Relaxed structures from a DFT study of these cases:
- a Se vacancy with added H near the interface of amorphous HfO2 on monolayer WSe2
- a Se vacancy near the interface of amorphous HfO2 on monolayer WSe2

They can include metastable forms and reference structures, such as a clean host or a free molecule. Learned potentials proposed many of the starting structures, and made any amorphous part.

A periodic cell (H9Hf50O104Se31W16, charge -3), relaxed in r2SCAN+rVV10:
210
Lattice="13.1978 0 0 0 11.4296 0 0 0 20.1295" pbc="T T T"
Se 5.223 0.656 1.378
Se 6.925 3.541 1.423
Se 6.956 9.208 1.442
Se 8.527 0.642 1.546
Se 10.255 3.505 1.53
Se 5.182 6.354 1.54
Se 8.56 6.39 1.52
Se 1.837 0.636 1.555
Se 11.832 0.648 1.623
Se 3.567 3.4 1.592
Se 0.28 3.516 1.578
Se 1.938 6.356 1.609
Se 11.872 6.368 1.587
Se 0.288 9.22 1.606
Se 10.222 9.244 1.587
Se 3.543 9.285 1.593
W 5.414 2.476 3.107
W 8.534 2.636 3.142
W 6.89 5.388 3.145
W 5.309 8.334 3.141
W 6.749 11.037 3.095
W 1.859 2.484 3.25
W 3.574 5.34 3.212
W 10.205 5.402 3.204
W 8.526 8.303 3.198
W 10.159 11.135 3.248
W 3.579 11.291 3.153
W 11.839 2.571 3.261
W 0.288 5.402 3.269
W 1.947 8.272 3.258
W 11.842 8.261 3.264
W 0.282 11.115 3.29
H 5.168 0.667 3.972
Se 8.356 0.68 4.789
Se 3.673 3.344 4.806
Se 6.919 3.482 4.838
Se 5.244 6.388 4.774
Se 8.512 6.363 4.826
Se 3.671 9.336 4.826
Se 1.993 0.631 4.947
Se 11.796 0.66 4.934
Se 0.278 3.508 4.946
Se 10.151 3.513 4.876
Se 1.973 6.342 4.905
Se 11.814 6.352 4.922
Se 0.304 9.198 4.939
Se 10.158 9.231 4.909
Se 6.855 9.272 4.894
H 3.046 5.908 6.939
H 5.931 6.662 6.981
O 5.491 3.454 7.298
H 8.522 7.13 7.253
H 0.431 0.342 7.45
O 3.574 6.113 7.73
O 0.174 10.878 7.73
O 1.02 2.081 7.764
O 11.011 2.554 7.81
O 6.194 6.348 7.866
O 8.466 7.74 8.007
Hf 6.036 1.769 8.122
O 2.873 9.395 8.209
O 4.107 0.972 8.273
O 8.03 1.393 8.498
O 13.156 5.034 8.541
Hf 12.757 3.146 8.582
O 1.09 7.682 8.55
Hf 5.046 4.753 8.704
O 11.992 8.657 8.925
O 6.098 11.159 8.963
Hf 2.468 1.897 9.068
O 3.248 3.795 9.146
O 10.748 6.393 9.063
Hf 3.032 7.531 9.116
Hf 0.717 9.669 9.1
Hf 9.992 2.051 9.338
Hf 10.074 8.257 9.313
Hf 4.137 10.493 9.285
O 5.067 8.541 9.356
Hf 6.888 7.501 9.461
O 8.824 3.769 9.628
Hf 12.802 6.696 9.574
O 5.875 2.925 9.733
O 9.928 11.254 9.699
O 2.166 11.405 9.795
O 8.183 9.212 9.877
Hf 7.866 11.243 9.9
O 11.887 1.343 10.152
O 0.922 2.939 10.212
O 6.528 5.53 10.163
O 4.099 6.042 10.231
O 11.342 3.63 10.334
Hf 9.984 5.19 10.633
O 1.672 6.248 10.612
O 2.302 9.043 10.632
O 8.863 7.034 10.748
O 13.119 10.575 10.918
Hf 7.371 3.315 11.041
Hf 2.434 4.379 10.98
O 8.414 1.451 11.123
O 3.241 2.097 11.119
O 13.168 8.027 11.211
O 10.552 9.004 11.228
Hf 11.239 11.143 11.274
O 11.642 6.056 11.426
O 4.321 10.767 11.361
O 6.448 7.853 11.591
O 7.094 10.508 11.699
Hf 12.713 2.663 11.762
Hf 1.764 10.979 11.837
Hf 5.287 6.076 11.897
Hf 1.772 7.745 12.147
Hf 8.502 8.762 12.079
O 8.933 4.325 12.157
O 6.324 1.928 12.345
O 0.948 4.223 12.371
O 3.839 4.654 12.379
Hf 4.42 1.293 12.452
O 6.428 4.476 12.494
O 3.875 7.804 12.466
O 0.787 1.224 12.639
O 11.253 1.31 12.58
Hf 5.334 9.377 12.611
Hf 11.753 7.658 12.676
O 9.392 10.653 12.899
Hf 7.67 0.519 13.161
O 1.419 9.484 13.165
O 11.834 3.719 13.303
O 2.985 0.159 13.374
O 9.792 8.055 13.525
O 0.479 7.082 13.596
O 5.627 11.287 13.639
O 7.214 8.943 13.723
O 8.618 2.239 13.826
O 11.988 9.48 13.751
O 3.697 2.474 14.003
Hf 7.876 4.213 13.961
Hf 0.084 5.039 14.112
O 8.011 6.217 14.128
O 5.271 6.294 14.068
Hf 10.602 2.399 14.197
O 11.477 6.192 14.167
Hf 4.265 4.359 14.441
Hf 1.876 1.507 14.477
O 2.674 5.616 14.535
O 4.864 8.995 14.623
O 0.686 3.091 14.807
Hf 10.282 9.975 14.793
O 7.689 0.031 15.147
O 10.613 0.561 15.056
O 6.225 3.846 15.05
O 9.638 4.26 15.143
Hf 6.674 7.553 15.12
Hf 0.383 9.321 15.139
Hf 9.786 6.48 15.183
Hf 3.546 7.299 15.232
O 1.183 11.244 15.444
Hf 5.619 10.748 15.606
O 2.227 8.681 15.751
O 10.182 8.307 16
O 11.494 2.608 16.079
O 13.183 5.13 16.115
O 11.964 10.135 16.219
O 5.215 7.111 16.414
O 2.271 2.083 16.479
O 4.198 3.994 16.534
O 7.963 6.832 16.477
O 13.162 7.819 16.605
O 6.678 9.372 16.621
O 6.038 1.139 16.711
O 3.987 11.097 16.801
O 8.095 2.876 16.86
Hf 0.236 3.195 16.89
O 9.564 10.665 16.903
Hf 11.412 0.573 17.031
Hf 8.226 0.79 17.033
O 2.97 6.535 17.017
Hf 6.158 3.376 17.066
O 10.231 5.829 17.102
Hf 10.094 3.73 17.249
Hf 1.927 0.122 17.409
O 0.059 1.168 17.587
Hf 12.411 6.147 17.81
Hf 1.728 7.957 17.801
O 9.944 1.661 17.897
Hf 10.616 9.003 17.877
O 6.44 5.117 18.027
Hf 3.176 3.118 18.119
O 11.905 4.108 18.122
Hf 4.714 6.425 18.226
O 1.398 9.895 18.229
O 1.379 3.756 18.372
Hf 8.115 6.404 18.372
Hf 5.029 0.518 18.511
O 7.281 0.023 18.607
O 8.808 8.391 18.621
O 5.188 2.603 18.659
Hf 6.969 9.406 18.656
O 3.07 1.127 18.79
O 0.81 6.581 18.837
O 11.402 7.54 18.805
O 11.396 10.709 18.765
O 8.995 4.563 18.904
O 6.418 7.452 18.9
O 3.598 8.011 18.916
O 3.591 4.957 19.136
O 5.146 10.047 19.091
H 4.056 8.848 19.195
H 2.697 5.283 19.363
H 12.098 10.738 19.428
H 8.541 4.002 19.554

A periodic cell (H9Hf50O104Se31W16, charge -2, net moment 1 μB), relaxed in r2SCAN+rVV10:
210
Lattice="13.1978 0 0 0 11.4296 0 0 0 20.1295" pbc="T T T"
Se 5.195 0.653 1.419
Se 6.929 3.497 1.442
Se 8.602 0.628 1.495
Se 10.262 3.486 1.543
Se 5.19 6.32 1.519
Se 8.557 6.38 1.502
Se 3.513 9.178 1.537
Se 6.9 9.273 1.539
Se 1.893 0.608 1.584
Se 11.856 0.626 1.625
Se 3.543 3.443 1.553
Se 0.3 3.471 1.596
Se 1.918 6.332 1.607
Se 11.873 6.345 1.582
Se 0.28 9.198 1.605
Se 10.22 9.226 1.587
W 5.302 2.509 3.09
W 8.57 2.533 3.147
W 6.903 5.381 3.134
W 5.184 8.26 3.147
W 6.859 11.291 3.131
W 3.582 5.348 3.209
W 10.196 5.399 3.2
W 8.542 8.267 3.188
W 3.634 11.05 3.152
W 1.945 2.498 3.258
W 11.85 2.538 3.266
W 0.282 5.371 3.267
W 1.94 8.247 3.264
W 11.839 8.24 3.263
W 0.298 11.089 3.29
W 10.166 11.124 3.254
H 5.078 0.181 4.098
Se 3.679 3.385 4.85
Se 6.908 3.437 4.784
Se 5.26 6.347 4.789
Se 8.506 6.346 4.831
Se 6.835 9.321 4.772
Se 2.05 0.581 4.901
Se 11.824 0.631 4.939
Se 8.448 0.692 4.892
Se 0.303 3.471 4.937
Se 10.156 3.501 4.867
Se 1.955 6.313 4.904
Se 11.813 6.327 4.921
Se 0.29 9.179 4.945
Se 3.641 9.22 4.892
Se 10.151 9.203 4.905
H 3 5.862 6.988
H 5.905 6.689 7.007
O 5.509 3.461 7.296
H 8.525 7.116 7.277
H 0.44 0.351 7.473
O 3.582 6.119 7.722
O 0.185 10.874 7.714
O 1.017 2.081 7.76
O 11.012 2.549 7.81
O 6.192 6.356 7.875
O 8.462 7.751 8.008
Hf 6.032 1.775 8.139
O 2.881 9.396 8.201
O 4.104 0.976 8.269
O 8.027 1.394 8.497
O 13.15 5.034 8.528
O 1.092 7.683 8.545
Hf 12.753 3.146 8.592
Hf 5.049 4.756 8.712
O 11.992 8.659 8.921
O 6.095 11.165 8.968
Hf 2.465 1.899 9.07
O 3.247 3.799 9.14
O 10.744 6.397 9.061
Hf 3.034 7.535 9.119
Hf 0.715 9.669 9.099
Hf 9.991 2.051 9.343
Hf 10.074 8.262 9.32
Hf 4.135 10.496 9.287
O 5.068 8.546 9.36
Hf 6.889 7.506 9.474
O 8.822 3.77 9.629
Hf 12.801 6.696 9.57
O 5.867 2.933 9.741
O 9.927 11.254 9.704
O 2.164 11.406 9.791
O 8.182 9.216 9.882
Hf 7.865 11.246 9.906
O 11.883 1.346 10.162
O 0.921 2.941 10.214
O 6.53 5.531 10.168
O 4.103 6.048 10.23
O 11.341 3.634 10.334
Hf 9.982 5.193 10.633
O 1.672 6.248 10.607
O 2.305 9.041 10.626
O 8.861 7.038 10.75
O 13.12 10.577 10.915
Hf 7.372 3.319 11.047
Hf 2.431 4.38 10.981
O 8.417 1.455 11.124
O 3.24 2.098 11.117
O 13.168 8.028 11.206
O 10.553 9.005 11.231
Hf 11.241 11.143 11.281
O 11.642 6.058 11.424
O 4.315 10.77 11.363
O 6.447 7.857 11.598
O 7.092 10.511 11.703
Hf 12.71 2.666 11.769
Hf 1.766 10.984 11.835
Hf 5.285 6.077 11.899
Hf 1.769 7.745 12.144
Hf 8.502 8.767 12.085
O 8.93 4.329 12.158
O 6.325 1.928 12.345
O 0.945 4.227 12.373
O 3.837 4.657 12.377
Hf 4.42 1.298 12.452
O 6.423 4.475 12.501
O 3.872 7.808 12.471
O 0.789 1.228 12.638
O 11.259 1.306 12.597
Hf 5.331 9.383 12.611
Hf 11.751 7.659 12.672
O 9.391 10.656 12.9
Hf 7.67 0.52 13.167
O 1.419 9.488 13.16
O 11.83 3.722 13.308
O 2.985 0.163 13.375
O 9.792 8.058 13.528
O 0.477 7.091 13.6
O 5.627 11.293 13.641
O 7.214 8.951 13.731
O 11.983 9.491 13.736
O 8.614 2.243 13.828
O 3.695 2.478 14.003
Hf 7.874 4.215 13.963
Hf 0.082 5.042 14.114
O 8.01 6.22 14.13
O 5.27 6.297 14.067
Hf 10.597 2.401 14.204
O 11.475 6.195 14.168
Hf 4.264 4.363 14.438
Hf 1.873 1.51 14.473
O 2.673 5.619 14.531
O 4.865 9 14.624
O 0.681 3.094 14.811
Hf 10.287 9.976 14.79
O 10.572 0.568 15.079
O 6.226 3.85 15.058
Hf 6.67 7.551 15.11
Hf 0.38 9.327 15.126
O 7.688 0.027 15.158
O 9.634 4.262 15.151
Hf 9.785 6.482 15.183
Hf 3.54 7.305 15.224
O 1.184 11.246 15.443
Hf 5.62 10.749 15.603
O 2.222 8.69 15.754
O 10.177 8.313 16.003
O 11.489 2.607 16.088
O 13.18 5.134 16.119
O 11.96 10.147 16.198
O 5.21 7.117 16.408
O 2.269 2.084 16.479
O 4.197 4.001 16.534
O 7.958 6.849 16.477
O 13.154 7.83 16.608
O 6.666 9.383 16.648
O 6.035 1.145 16.712
O 3.988 11.097 16.806
O 8.094 2.875 16.876
Hf 0.228 3.197 16.89
O 9.563 10.668 16.949
Hf 11.404 0.572 17.041
Hf 8.224 0.79 17.044
O 2.961 6.539 17.008
Hf 6.156 3.377 17.067
O 10.219 5.836 17.11
Hf 10.09 3.733 17.256
Hf 1.919 0.124 17.405
O 0.058 1.167 17.588
Hf 12.409 6.155 17.811
Hf 1.723 7.967 17.791
O 9.944 1.662 17.918
Hf 10.606 8.999 17.878
O 6.437 5.121 18.031
Hf 3.17 3.118 18.107
O 11.901 4.117 18.128
Hf 4.707 6.425 18.208
O 1.383 9.905 18.249
O 1.372 3.748 18.38
Hf 8.111 6.409 18.364
Hf 5.02 0.52 18.494
O 7.267 0.03 18.623
O 8.798 8.399 18.648
O 5.179 2.603 18.666
Hf 6.956 9.408 18.666
O 3.063 1.128 18.791
O 0.815 6.586 18.836
O 11.398 7.54 18.818
O 11.457 10.682 18.768
O 8.99 4.568 18.914
O 6.41 7.454 18.913
O 3.606 8.027 18.89
O 3.564 4.972 19.125
H 4.08 8.871 19.136
O 5.133 10.059 19.12
H 2.654 5.297 19.281
H 12.292 10.611 19.252
H 8.516 3.999 19.54

A periodic cell (H9Hf50O104Se31W16, charge -1), relaxed in r2SCAN+rVV10:
210
Lattice="13.1978 0 0 0 11.4296 0 0 0 20.1295" pbc="T T T"
Se 5.209 0.621 1.412
Se 1.869 0.623 1.545
Se 8.619 0.625 1.476
Se 6.892 3.482 1.493
Se 10.27 3.495 1.534
Se 8.55 6.37 1.529
Se 6.922 9.271 1.548
Se 11.861 0.626 1.603
Se 3.615 3.409 1.608
Se 0.311 3.485 1.579
Se 1.944 6.328 1.606
Se 5.205 6.331 1.556
Se 11.878 6.343 1.581
Se 0.293 9.188 1.593
Se 3.539 9.2 1.554
Se 10.227 9.213 1.582
W 8.587 2.531 3.145
W 3.568 11.145 3.136
W 6.911 11.323 3.106
W 5.384 2.379 3.172
W 1.929 2.476 3.247
W 3.593 5.352 3.231
W 6.9 5.375 3.175
W 10.203 5.395 3.206
W 5.218 8.292 3.171
W 8.555 8.272 3.201
W 10.185 11.122 3.243
W 11.861 2.539 3.251
W 0.298 5.377 3.262
W 1.95 8.25 3.259
W 11.851 8.24 3.256
W 0.301 11.09 3.273
H 4.784 0.563 4.149
Se 3.686 3.359 4.843
Se 6.952 3.418 4.828
Se 8.522 6.348 4.848
Se 5.258 6.364 4.815
Se 6.86 9.363 4.778
Se 2.001 0.6 4.918
Se 11.835 0.633 4.925
Se 8.487 0.7 4.885
Se 0.308 3.475 4.928
Se 10.18 3.496 4.867
Se 1.959 6.322 4.911
Se 11.827 6.329 4.918
Se 0.301 9.182 4.936
Se 10.175 9.206 4.907
Se 3.636 9.278 4.868
H 5.867 6.712 7.029
H 2.932 5.798 7.068
O 5.511 3.458 7.29
H 8.527 7.085 7.299
H 0.428 0.359 7.5
O 3.58 6.117 7.713
O 0.182 10.869 7.702
O 1.005 2.082 7.757
O 11.011 2.541 7.809
O 6.179 6.359 7.878
O 8.458 7.744 8.006
Hf 6.022 1.776 8.156
O 2.88 9.392 8.193
O 4.093 0.976 8.261
O 8.02 1.39 8.489
O 13.148 5.037 8.511
O 1.09 7.682 8.541
Hf 12.746 3.152 8.601
Hf 5.043 4.754 8.715
O 11.99 8.655 8.917
O 6.088 11.164 8.966
Hf 2.456 1.899 9.069
O 3.238 3.801 9.13
O 10.74 6.395 9.055
Hf 3.031 7.536 9.125
Hf 0.708 9.668 9.098
Hf 9.987 2.046 9.346
Hf 10.07 8.26 9.32
Hf 4.128 10.495 9.284
O 5.062 8.543 9.361
Hf 6.886 7.504 9.479
O 8.82 3.767 9.624
Hf 12.798 6.695 9.567
O 5.854 2.936 9.747
O 9.925 11.248 9.703
O 2.156 11.404 9.785
O 8.177 9.213 9.875
Hf 7.863 11.241 9.901
O 11.868 1.346 10.179
O 0.914 2.94 10.216
O 6.529 5.526 10.165
O 4.101 6.04 10.229
O 11.341 3.636 10.331
Hf 9.979 5.192 10.629
O 1.67 6.248 10.602
O 2.301 9.04 10.621
O 8.856 7.036 10.747
O 13.116 10.576 10.914
Hf 7.371 3.32 11.045
Hf 2.426 4.378 10.981
O 8.419 1.454 11.117
O 3.235 2.101 11.111
O 13.165 8.026 11.204
O 10.549 8.998 11.229
Hf 11.235 11.136 11.291
O 11.638 6.059 11.419
O 4.307 10.771 11.358
O 6.443 7.853 11.596
O 7.091 10.508 11.696
Hf 12.704 2.664 11.777
Hf 1.763 10.986 11.832
Hf 5.28 6.073 11.897
Hf 1.763 7.745 12.143
Hf 8.498 8.764 12.082
O 8.926 4.327 12.153
O 6.325 1.925 12.334
Hf 4.418 1.302 12.446
O 0.94 4.232 12.373
O 3.83 4.656 12.379
O 6.417 4.472 12.5
O 3.867 7.804 12.46
O 0.791 1.231 12.639
O 11.266 1.294 12.62
Hf 5.323 9.38 12.599
Hf 11.745 7.658 12.669
O 9.393 10.656 12.892
Hf 7.671 0.519 13.157
O 1.418 9.49 13.159
O 11.83 3.719 13.317
O 2.985 0.164 13.372
O 9.786 8.058 13.528
O 0.473 7.104 13.61
O 5.628 11.294 13.628
O 7.205 8.951 13.725
O 11.975 9.5 13.722
O 8.607 2.243 13.824
O 3.695 2.477 14.002
Hf 7.871 4.213 13.957
Hf 0.082 5.044 14.117
O 8.008 6.218 14.12
O 5.261 6.295 14.064
Hf 10.59 2.399 14.21
O 11.473 6.195 14.165
Hf 4.26 4.364 14.436
Hf 1.875 1.51 14.47
O 2.667 5.619 14.538
O 4.853 8.998 14.614
O 0.69 3.101 14.818
Hf 10.283 9.979 14.785
O 7.695 0.005 15.148
O 10.509 0.577 15.115
O 6.224 3.851 15.055
Hf 6.662 7.544 15.092
Hf 0.376 9.327 15.113
O 9.634 4.26 15.151
Hf 9.782 6.48 15.176
Hf 3.531 7.305 15.229
O 1.187 11.242 15.441
Hf 5.622 10.746 15.579
O 2.207 8.685 15.767
O 10.185 8.31 15.994
O 11.495 2.602 16.092
O 13.174 5.14 16.126
O 11.956 10.162 16.173
O 5.206 7.119 16.404
O 2.275 2.079 16.481
O 4.201 4.007 16.539
O 7.953 6.856 16.463
O 13.129 7.852 16.64
O 6.665 9.374 16.626
O 6.042 1.142 16.688
O 3.994 11.09 16.797
O 8.101 2.872 16.877
Hf 0.233 3.201 16.892
Hf 8.236 0.785 17.024
O 2.957 6.543 17.02
O 9.565 10.652 16.994
Hf 11.404 0.568 17.053
Hf 6.163 3.373 17.059
O 10.199 5.835 17.117
Hf 10.095 3.728 17.255
Hf 1.919 0.122 17.401
O 0.064 1.166 17.59
Hf 12.408 6.154 17.825
Hf 1.719 7.974 17.802
O 9.948 1.66 17.933
Hf 10.63 8.983 17.865
O 6.446 5.117 18.028
Hf 3.178 3.113 18.101
O 11.902 4.118 18.135
Hf 4.711 6.421 18.2
Hf 8.125 6.405 18.341
O 1.384 9.913 18.276
O 1.383 3.748 18.383
Hf 5.027 0.509 18.459
O 7.27 0.028 18.605
O 8.808 8.391 18.646
Hf 6.97 9.4 18.619
O 5.191 2.589 18.659
O 3.073 1.121 18.789
O 11.375 7.515 18.843
O 11.525 10.647 18.76
O 8.991 4.562 18.922
O 0.812 6.593 18.852
O 6.417 7.451 18.911
O 3.611 8.02 18.909
O 3.583 4.96 19.143
H 4.093 8.863 19.142
O 5.155 10.059 19.125
H 12.412 10.539 19.134
H 2.669 5.285 19.279
H 8.486 3.975 19.502

A periodic cell (H9Hf50O104Se31W16, net moment 1 μB), relaxed in r2SCAN+rVV10:
210
Lattice="13.1978 0 0 0 11.4296 0 0 0 20.1295" pbc="T T T"
Se 5.236 0.635 1.455
Se 8.56 0.56 1.546
Se 3.53 3.436 1.524
Se 6.927 3.464 1.451
Se 5.21 6.303 1.528
Se 8.579 6.341 1.535
Se 6.941 9.19 1.526
Se 1.942 0.556 1.611
Se 11.864 0.58 1.621
Se 0.297 3.432 1.597
Se 10.246 3.428 1.561
Se 1.93 6.321 1.601
Se 11.876 6.302 1.591
Se 0.299 9.166 1.617
Se 3.552 9.209 1.572
Se 10.236 9.18 1.598
W 5.246 2.532 3.087
W 6.906 5.348 3.15
W 8.538 2.49 3.169
W 3.582 5.323 3.211
W 10.208 5.344 3.217
W 5.251 8.246 3.162
W 8.553 8.235 3.226
W 3.711 11.077 3.211
W 6.799 11.067 3.161
W 1.963 2.47 3.255
W 11.85 2.485 3.273
W 0.297 5.343 3.264
W 1.964 8.226 3.275
W 11.856 8.197 3.274
W 0.31 11.056 3.303
W 10.189 11.071 3.269
H 5.289 0.161 4.181
Se 6.882 3.415 4.789
Se 5.259 6.314 4.795
Se 8.525 6.291 4.847
Se 2.056 0.569 4.916
Se 8.432 0.604 4.859
Se 0.309 3.437 4.929
Se 3.652 3.384 4.869
Se 10.155 3.44 4.885
Se 1.961 6.289 4.905
Se 11.833 6.281 4.931
Se 3.673 9.196 4.899
Se 6.857 9.199 4.863
Se 10.185 9.162 4.931
Se 11.836 0.592 4.957
Se 0.309 9.146 4.959
H 5.802 6.737 7.035
H 2.826 5.733 7.186
O 5.485 3.46 7.282
H 8.515 7.049 7.311
H 0.406 0.387 7.52
O 3.548 6.123 7.699
O 0.165 10.889 7.694
O 0.983 2.111 7.761
O 11.023 2.524 7.828
O 6.136 6.369 7.867
O 8.435 7.736 7.987
Hf 6.002 1.786 8.168
O 2.862 9.413 8.179
O 4.069 0.994 8.257
O 8.006 1.396 8.482
O 13.144 5.076 8.481
O 1.075 7.706 8.541
Hf 12.735 3.2 8.615
Hf 5.017 4.761 8.716
O 11.972 8.671 8.906
O 10.722 6.415 9.033
O 6.068 11.174 8.951
Hf 2.434 1.918 9.072
O 3.205 3.824 9.131
Hf 3.018 7.558 9.123
Hf 0.684 9.689 9.102
Hf 10.046 8.28 9.303
O 5.037 8.556 9.341
Hf 4.109 10.511 9.275
Hf 9.977 2.043 9.362
Hf 6.863 7.509 9.467
O 8.812 3.769 9.611
Hf 12.775 6.722 9.56
O 5.828 2.951 9.746
O 9.912 11.236 9.719
O 8.147 9.216 9.845
O 2.131 11.423 9.779
Hf 7.853 11.244 9.887
O 0.88 2.949 10.23
O 6.514 5.524 10.154
O 4.089 6.059 10.22
O 11.793 1.357 10.284
O 11.342 3.665 10.323
Hf 9.961 5.209 10.605
O 1.655 6.271 10.605
O 2.284 9.064 10.614
O 8.825 7.045 10.722
O 13.095 10.602 10.92
Hf 7.358 3.337 11.035
Hf 2.394 4.394 10.993
O 8.418 1.464 11.108
O 3.209 2.115 11.109
O 13.146 8.052 11.196
O 10.52 8.995 11.214
O 4.296 10.788 11.347
O 11.612 6.087 11.402
Hf 11.202 11.12 11.352
O 6.416 7.861 11.572
O 7.086 10.515 11.681
Hf 12.674 2.671 11.811
Hf 1.744 11.026 11.821
Hf 5.26 6.082 11.89
O 8.907 4.352 12.13
Hf 1.74 7.769 12.134
Hf 8.472 8.756 12.065
O 6.313 1.928 12.299
Hf 4.409 1.314 12.43
O 0.911 4.262 12.382
O 3.8 4.681 12.383
O 3.843 7.821 12.444
O 6.39 4.474 12.498
Hf 5.296 9.385 12.588
O 0.792 1.266 12.652
O 11.288 1.256 12.745
Hf 11.72 7.677 12.66
O 9.391 10.679 12.873
Hf 7.662 0.535 13.125
O 1.39 9.529 13.157
O 11.817 3.728 13.348
O 2.977 0.183 13.363
O 9.761 8.06 13.499
O 0.46 7.136 13.616
O 5.625 11.31 13.612
O 7.164 8.948 13.697
O 11.923 9.556 13.661
O 8.577 2.265 13.799
Hf 7.868 4.239 13.939
O 3.705 2.494 13.992
Hf 0.071 5.071 14.137
O 8.003 6.24 14.087
O 5.242 6.315 14.053
Hf 10.557 2.418 14.249
O 11.468 6.213 14.156
Hf 4.274 4.379 14.438
Hf 1.892 1.543 14.469
O 2.67 5.623 14.573
O 4.807 9.014 14.611
O 0.718 3.148 14.84
Hf 10.24 10.052 14.783
O 6.241 3.89 15.06
O 9.63 4.276 15.14
Hf 6.654 7.544 15.077
Hf 0.349 9.413 15.053
O 7.725 11.354 15.107
Hf 9.774 6.506 15.155
Hf 3.505 7.312 15.25
O 10.242 0.667 15.294
O 1.225 11.254 15.441
Hf 5.642 10.742 15.548
O 2.075 8.62 15.778
O 10.172 8.363 15.934
O 11.941 10.315 16.034
O 11.525 2.608 16.099
O 13.173 5.2 16.16
O 7.96 6.84 16.432
O 5.202 7.115 16.396
O 2.302 2.087 16.483
O 4.226 3.998 16.532
O 6.081 1.144 16.626
O 6.698 9.342 16.563
O 12.905 8.022 16.821
O 4.022 11.077 16.794
Hf 8.322 0.788 16.928
O 8.141 2.873 16.856
Hf 0.258 3.229 16.901
Hf 11.414 0.588 17.137
Hf 6.202 3.394 17.057
O 10.223 5.854 17.097
O 2.959 6.593 17.063
O 9.622 10.612 17.155
Hf 10.111 3.737 17.257
Hf 1.957 0.151 17.408
O 0.098 1.195 17.601
Hf 1.696 8.016 17.829
Hf 10.825 8.917 17.79
Hf 12.389 6.135 17.908
O 9.977 1.698 17.987
O 6.461 5.136 18.034
Hf 3.222 3.119 18.095
O 11.914 4.109 18.167
Hf 4.749 6.478 18.216
Hf 8.18 6.429 18.315
O 1.401 9.957 18.321
Hf 5.093 0.498 18.412
O 1.427 3.771 18.382
O 7.319 0.052 18.521
Hf 7.106 9.426 18.516
O 5.24 2.579 18.648
O 8.888 8.366 18.59
O 11.738 10.562 18.711
O 3.127 1.124 18.788
O 9.02 4.574 18.92
O 0.825 6.62 18.878
O 11.308 7.434 18.943
O 6.474 7.496 18.892
O 3.622 8.086 18.915
H 12.677 10.443 18.948
O 3.629 4.985 19.128
H 4.137 8.919 19.119
O 5.274 10.068 19.115
H 2.706 5.301 19.221
H 8.492 3.984 19.476
